Relaxed surfaces of Ba5Bi2S2 (Cmc21)

Miller indices refer to the conventional cell with roughly a = 4.7 Å, b = 15.3 Å, c = 19.9 Å. A slab's termination, or an adsorbate's site, needn't be the most stable one. Unless it was free, the lattice is the bulk crystal's, which may come from another functional.

A (130) slab (30 Ba, 12 Bi and 12 S atoms), relaxed in r2SCAN+rVV10:
54
Lattice="10.5423 0 0 0 19.8577 0 0 0 26.0747" pbc="T T F"
Ba 1.742 15.066 7.646
Bi 8.996 15.194 8.285
Bi 3.164 12.276 8.901
Ba 5.875 16.769 8.879
Ba 6.517 12.816 9.115
S 2.748 17.584 9.068
Ba 10.054 18.637 9.292
Ba 10.512 10.913 9.372
S 6.871 19.513 9.618
Bi 0.742 2.109 9.693
Ba 3.801 0.551 9.764
S 7.248 10.018 9.915
Ba 7.884 2.581 10.137
Ba 4.15 9.05 10.061
S 1.023 8.059 10.254
Ba 2.161 5.144 10.565
Ba 8.461 7.395 10.642
Bi 5.656 5.295 10.823
Ba 9.329 14.995 11.749
Bi 5.887 15.086 11.987
Ba 2.695 16.938 12.147
Ba 3.181 12.771 12.443
S 10.172 17.923 12.374
Bi 10.426 11.893 12.578
Ba 6.899 18.672 12.707
S 3.779 19.737 12.888
Ba 7.184 10.937 13.004
Ba 0.688 1.008 13.071
S 4.094 9.809 13.186
Ba 0.973 8.743 13.368
Bi 7.989 1.964 13.497
Ba 4.692 2.842 13.632
S 8.243 7.994 13.701
Ba 5.177 7.009 13.928
Bi 1.986 5.157 14.088
Ba 9.086 5.066 14.326
Bi 2.217 15.223 15.252
Ba 9.954 17.324 15.432
Ba 5.712 15.073 15.51
S 6.849 17.987 15.821
Ba 10.531 12.51 15.938
Ba 3.722 18.979 16.014
S 0.625 0.089 16.16
Ba 4.072 10.48 16.311
Bi 7.13 12.038 16.382
S 1.002 9.584 16.457
Ba 7.903 0.984 16.702
Ba 8.361 8.708 16.783
Ba 1.355 2.887 16.959
S 5.124 7.655 17.006
Bi 4.708 2.347 17.174
Ba 1.998 6.84 17.195
Bi 9.419 5.265 17.79
Ba 6.13 5.137 18.428

A (001) slab (10 Ba, 4 Bi and 4 S atoms), relaxed in r2SCAN+rVV10 with the first 8 atoms held:
18
Lattice="4.8181 0 0 2.409 7.6752 0 0 0 33.3495" pbc="T T F"
S 2.409 7.584 12.578
Ba 4.818 5.516 13.542
Bi 2.409 3.408 14.793
Ba 4.818 1.053 15.521
Ba 2.409 4.936 17.829
Bi 4.818 7.386 17.99
Ba 4.818 1.596 19.858
S 2.409 3.613 20.638
Ba 4.818 2.734 7.855
Bi 2.409 0.48 8.313
Ba 2.409 6.12 9.877
S 4.818 4.074 10.651
Ba 2.409 1.956 11.605
Ba 4.818 5.737 21.538
S 4.818 0.104 22.575
Ba 2.409 2.212 23.399
Bi 4.818 4.257 24.83
Ba 2.409 6.466 25.367
